Relaxed structures: P-31m Ta2N(10-10) on I-43d Bi4Si3O12(100)

4 cells of Ta2N(10-10) on 1 of Bi4Si3O12(100), with [0001] along [001]; the film is strained by +4.0% and −3.0% in the plane and −0.6% along its normal. The learned potential PET-MAD placed the film on the substrate, for up to three pairs of terminations. DFT then relaxed up to 6 Å on each side of the interface, with the rest of the substrate held and the rest of the film rigid, and the same atoms of each slab alone.

The strained slab of P-31m Ta2N(10-10) alone (36 N and 72 Ta atoms), relaxed in r2SCAN+rVV10:
108
Lattice="10.2388 0 0 0 10.2388 0 0 0 25.6" pbc="T T F"
N 3.153 2.616 6.744
N 8.272 2.616 6.744
N 3.153 7.736 6.744
N 8.272 7.736 6.744
Ta 4.274 0.997 6.888
Ta 9.393 0.997 6.888
Ta 2.03 4.233 6.886
Ta 7.15 4.233 6.886
Ta 4.274 6.116 6.888
Ta 9.393 6.116 6.888
Ta 2.03 9.353 6.886
Ta 7.15 9.353 6.886
N 0.593 0.056 8.148
N 5.712 0.056 8.148
N 0.593 5.176 8.148
N 5.712 5.176 8.148
Ta 1.86 1.758 8.226
Ta 6.98 1.758 8.226
Ta 4.446 3.473 8.226
Ta 9.565 3.473 8.226
Ta 1.86 6.877 8.226
Ta 6.98 6.877 8.226
Ta 4.446 8.593 8.226
Ta 9.565 8.593 8.226
Ta 4.447 0.901 9.731
Ta 9.566 0.901 9.731
Ta 1.859 4.332 9.73
Ta 6.979 4.332 9.73
Ta 4.447 6.02 9.731
Ta 9.566 6.02 9.731
Ta 1.859 9.451 9.73
Ta 6.979 9.451 9.73
N 3.153 2.616 9.79
N 8.272 2.616 9.79
N 3.153 7.735 9.79
N 8.272 7.735 9.79
N 3.153 0.058 11.268
N 8.273 0.058 11.268
Ta 1.845 1.758 11.267
Ta 6.965 1.758 11.267
Ta 4.459 3.475 11.268
Ta 9.578 3.475 11.268
N 3.153 5.177 11.268
N 8.273 5.177 11.268
Ta 1.845 6.878 11.267
Ta 6.965 6.878 11.267
Ta 4.459 8.594 11.268
Ta 9.578 8.594 11.268
Ta 4.432 0.926 12.804
Ta 9.552 0.926 12.804
N 0.591 2.62 12.8
N 5.711 2.62 12.8
Ta 1.874 4.307 12.8
Ta 6.993 4.307 12.8
Ta 4.432 6.045 12.804
Ta 9.552 6.045 12.804
N 0.591 7.739 12.8
N 5.711 7.739 12.8
Ta 1.874 9.427 12.8
Ta 6.993 9.427 12.8
N 3.151 0.06 14.321
N 8.27 0.06 14.321
Ta 1.856 1.774 14.3
Ta 6.975 1.774 14.3
Ta 4.45 3.463 14.306
Ta 9.569 3.463 14.306
N 3.151 5.179 14.321
N 8.27 5.179 14.321
Ta 1.856 6.893 14.3
Ta 6.975 6.893 14.3
Ta 4.45 8.583 14.306
Ta 9.569 8.583 14.306
Ta 4.454 0.893 15.843
Ta 9.574 0.893 15.843
N 3.151 2.62 15.815
N 8.271 2.62 15.815
Ta 1.85 4.347 15.844
Ta 6.97 4.347 15.844
Ta 4.454 6.012 15.843
Ta 9.574 6.012 15.843
N 3.151 7.739 15.815
N 8.271 7.739 15.815
Ta 1.85 9.466 15.844
Ta 6.97 9.466 15.844
Ta 1.857 1.75 17.334
Ta 6.976 1.75 17.334
Ta 4.454 3.491 17.334
Ta 9.573 3.491 17.334
Ta 1.857 6.87 17.334
Ta 6.976 6.87 17.334
Ta 4.454 8.611 17.334
Ta 9.573 8.611 17.334
N 0.593 0.064 17.427
N 5.713 0.064 17.427
N 0.593 5.184 17.427
N 5.713 5.184 17.427
Ta 4.237 0.964 18.716
Ta 9.356 0.964 18.716
Ta 2.064 4.278 18.717
Ta 7.184 4.278 18.717
Ta 4.237 6.083 18.716
Ta 9.356 6.083 18.716
Ta 2.064 9.397 18.717
Ta 7.184 9.397 18.717
N 3.153 2.621 18.857
N 8.272 2.621 18.857
N 3.153 7.74 18.857
N 8.272 7.74 18.857
